Relaxed structures: Pa-3 PdSb2(110) on Pm-3m NdHg(110)

1 cell of PdSb2(110) on 3 of NdHg(110), with [001] along [1-11]; the film is strained by +1.3% and +1.3% in the plane and −1.3% along its normal. The learned potential PET-MAD placed the film on the substrate, for up to three pairs of terminations. DFT then relaxed up to 6 Å on each side of the interface, with the rest of the substrate held and the rest of the film rigid, and the same atoms of each slab alone.

The interface (15 Hg, 15 Nd, 12 Pd and 24 Sb atoms), relaxed in r2SCAN+rVV10:
66
Lattice="3.8 5.3741 0 -7.6001 5.3741 0 0 0 40.32" pbc="T T F"
Nd -3.804 5.356 7.055
Nd -0.004 5.356 7.055
Nd -3.804 10.73 7.055
Hg -1.904 2.67 7.3
Hg -5.704 8.044 7.3
Hg -1.904 8.044 7.3
Hg -5.691 5.372 9.751
Hg -1.891 5.372 9.751
Hg 1.909 5.372 9.751
Nd 0.001 2.682 10.035
Nd -3.799 8.056 10.035
Nd 0.001 8.056 10.035
Nd 0 0 12.76
Hg -1.9 2.687 12.76
Hg 1.9 2.687 12.76
Nd -3.8 5.374 12.76
Nd 0 5.374 12.76
Hg -1.9 8.061 12.76
Nd -0.013 7.899 15.308
Nd 0.109 2.657 15.388
Hg -5.549 5.419 15.407
Hg -2.005 5.266 15.491
Nd -3.564 8.16 15.644
Hg 2.022 5.347 15.847
Hg -1.887 2.861 17.694
Hg -5.716 7.988 17.883
Nd -0.298 5.626 18.237
Nd -4.17 4.995 18.416
Hg -2.772 8.194 18.706
Nd -0.378 0.979 19.647
Sb 0.211 7.871 20.322
Pd -1.28 3.781 20.445
Sb 1.355 4.046 20.392
Pd -4.972 6.915 20.5
Sb -6.152 4.475 21.345
Sb -2.558 6.01 21.317
Pd 2.694 5.026 22.635
Sb -0.756 2.32 22.707
Pd -1.09 7.834 22.702
Sb -5.505 7.799 22.918
Sb -3.435 4.5 23.72
Sb 0.284 5.769 23.765
Pd -1.142 3.753 24.945
Sb -3.476 10.433 24.937
Pd -4.885 6.37 25.012
Sb -2.54 7.745 24.964
Sb 1.256 3.049 26.084
Sb 1.264 7.077 26.119
Sb -4.451 5.028 27.241
Sb -1.598 5.086 27.233
Pd 2.674 5.053 27.234
Pd -1.123 7.742 27.234
Sb 0.341 1.643 28.394
Sb -3.462 8.439 28.43
Sb 0.382 7.718 29.392
Pd -1.115 3.681 29.456
Sb 1.2 4.986 29.479
Pd -4.875 6.417 29.545
Sb -2.522 5.685 30.831
Sb -2.431 9.74 30.759
Pd 2.735 5.133 31.594
Pd -0.947 7.716 31.639
Sb -0.561 2.38 31.746
Sb -5.069 7.883 31.798
Sb 0.68 6.104 32.882
Sb -2.871 3.756 33.067

The strained slab of Pa-3 PdSb2(110) alone (12 Pd and 24 Sb atoms), relaxed in r2SCAN+rVV10:
36
Lattice="3.8 5.3741 0 -7.6001 5.3741 0 0 0 25.92" pbc="T T F"
Sb -4.441 8.124 6.393
Sb -0.993 5.967 7.045
Sb -3.204 3.359 7.267
Pd 0.721 4.039 7.652
Sb -2.59 9.759 7.858
Pd -3.554 5.999 7.987
Sb -0.927 2.446 8.909
Pd -1.205 7.729 9.081
Sb -5.24 7.94 9.114
Pd 2.796 5.199 9.166
Sb 0.211 5.629 10.002
Sb -3.492 4.362 10.158
Pd -1.138 3.692 11.286
Pd -4.875 6.391 11.293
Sb -2.525 7.768 11.344
Sb -3.427 10.473 11.368
Sb 1.25 3.017 12.42
Sb 1.259 7.045 12.456
Sb -4.457 4.996 13.577
Pd 2.668 5.02 13.57
Sb -1.604 5.054 13.569
Pd -1.128 7.71 13.57
Sb 0.336 1.611 14.73
Sb -3.467 8.406 14.766
Sb 0.377 7.686 15.729
Pd -1.121 3.648 15.793
Sb 1.195 4.953 15.816
Pd -4.88 6.384 15.882
Sb -2.437 9.708 17.095
Sb -2.527 5.653 17.167
Pd 2.729 5.101 17.93
Pd -0.952 7.684 17.975
Sb -0.566 2.348 18.082
Sb -5.075 7.851 18.134
Sb 0.674 6.071 19.218
Sb -2.876 3.724 19.403

The interface (15 Hg, 15 Nd, 12 Pd and 24 Sb atoms), relaxed in r2SCAN+rVV10:
66
Lattice="3.8 5.3741 0 -7.6001 5.3741 0 0 0 40.32" pbc="T T F"
Nd -3.804 5.356 7.389
Nd -0.004 5.356 7.389
Nd -3.804 10.73 7.389
Hg -1.904 2.67 7.633
Hg -5.704 8.044 7.633
Hg -1.904 8.044 7.633
Hg -5.691 5.372 10.085
Hg -1.891 5.372 10.085
Hg 1.909 5.372 10.085
Nd 0.001 2.682 10.369
Nd -3.799 8.056 10.369
Nd 0.001 8.056 10.369
Nd 0 0 13.094
Hg -1.9 2.687 13.094
Hg 1.9 2.687 13.094
Nd -3.8 5.374 13.094
Nd 0 5.374 13.094
Hg -1.9 8.061 13.094
Nd -3.76 7.931 15.666
Nd -3.62 2.824 15.767
Nd 0.192 2.771 15.81
Hg -5.796 5.29 15.811
Hg 1.942 5.443 15.838
Hg -1.657 5.409 16.274
Hg -1.79 8.119 18.094
Hg -1.633 2.5 18.238
Hg 1.33 2.743 18.616
Nd -4.115 5.771 18.561
Nd -4.031 10.356 18.657
Nd -0.097 5.536 19.463
Sb -3.332 3.447 20.277
Sb -3.242 7.883 20.65
Sb -6.145 5.783 21.342
Pd 1.818 3.08 21.418
Pd -2.126 5.567 21.5
Sb 2.35 5.695 21.533
Sb -0.562 3.641 22.514
Sb -0.66 7.614 22.617
Pd -5.797 4.39 23.742
Sb -4.35 8.449 23.723
Pd -1.953 1.682 23.76
Sb -3.493 5.718 23.846
Sb 0.414 5.034 24.843
Sb 0.437 1.039 24.895
Pd 1.833 3.038 26.006
Sb -2.438 3.071 26.005
Pd -1.963 5.728 26.006
Sb -1.492 8.387 26.013
Sb -4.352 6.389 27.117
Sb 3.248 5.043 27.162
Pd -1.98 1.693 28.243
Sb -0.512 5.722 28.247
Sb 0.36 3.03 28.263
Pd -5.751 4.388 28.289
Sb -3.338 7.748 29.448
Sb -3.424 3.614 29.497
Pd 1.846 3.103 30.485
Pd -1.957 5.646 30.463
Sb 2.365 5.731 30.485
Sb -6.174 5.841 30.524
Sb -0.39 3.93 31.833
Sb -0.522 7.506 31.818
Pd -1.838 1.877 32.493
Pd -5.712 4.236 32.487
Sb -3.485 5.602 32.675
Sb -4.209 8.409 32.687

The strained slab of Pa-3 PdSb2(110) alone (12 Pd and 24 Sb atoms), relaxed in r2SCAN+rVV10:
36
Lattice="3.8 5.3741 0 -7.6001 5.3741 0 0 0 25.6" pbc="T T F"
Sb -3.967 4.255 6.544
Sb -3.797 7.212 6.686
Sb 2.036 5.485 7.89
Sb -6.295 5.614 7.864
Pd 1.807 2.872 8.034
Pd -2.107 5.711 7.975
Sb -0.561 7.749 8.82
Sb -0.649 3.646 8.856
Pd -1.966 1.612 10.075
Sb -4.249 8.452 10.149
Pd -5.739 4.373 10.159
Sb -3.442 5.731 10.216
Sb 0.408 4.961 11.159
Sb 0.407 1.014 11.258
Sb -2.415 3.017 12.375
Pd 1.857 2.984 12.376
Pd -1.939 5.673 12.376
Sb -1.468 8.333 12.383
Sb 3.271 4.989 13.532
Sb -4.329 6.334 13.487
Pd -1.957 1.639 14.613
Sb 0.384 2.976 14.633
Sb -0.489 5.668 14.618
Pd -5.728 4.334 14.659
Sb -3.314 7.694 15.818
Sb -3.4 3.56 15.867
Pd -1.934 5.592 16.833
Pd 1.869 3.049 16.855
Sb 2.389 5.676 16.855
Sb -6.15 5.786 16.894
Sb -0.366 3.876 18.203
Sb -0.498 7.451 18.188
Pd -1.814 1.823 18.863
Pd -5.689 4.182 18.857
Sb -3.461 5.548 19.045
Sb -4.185 8.355 19.057
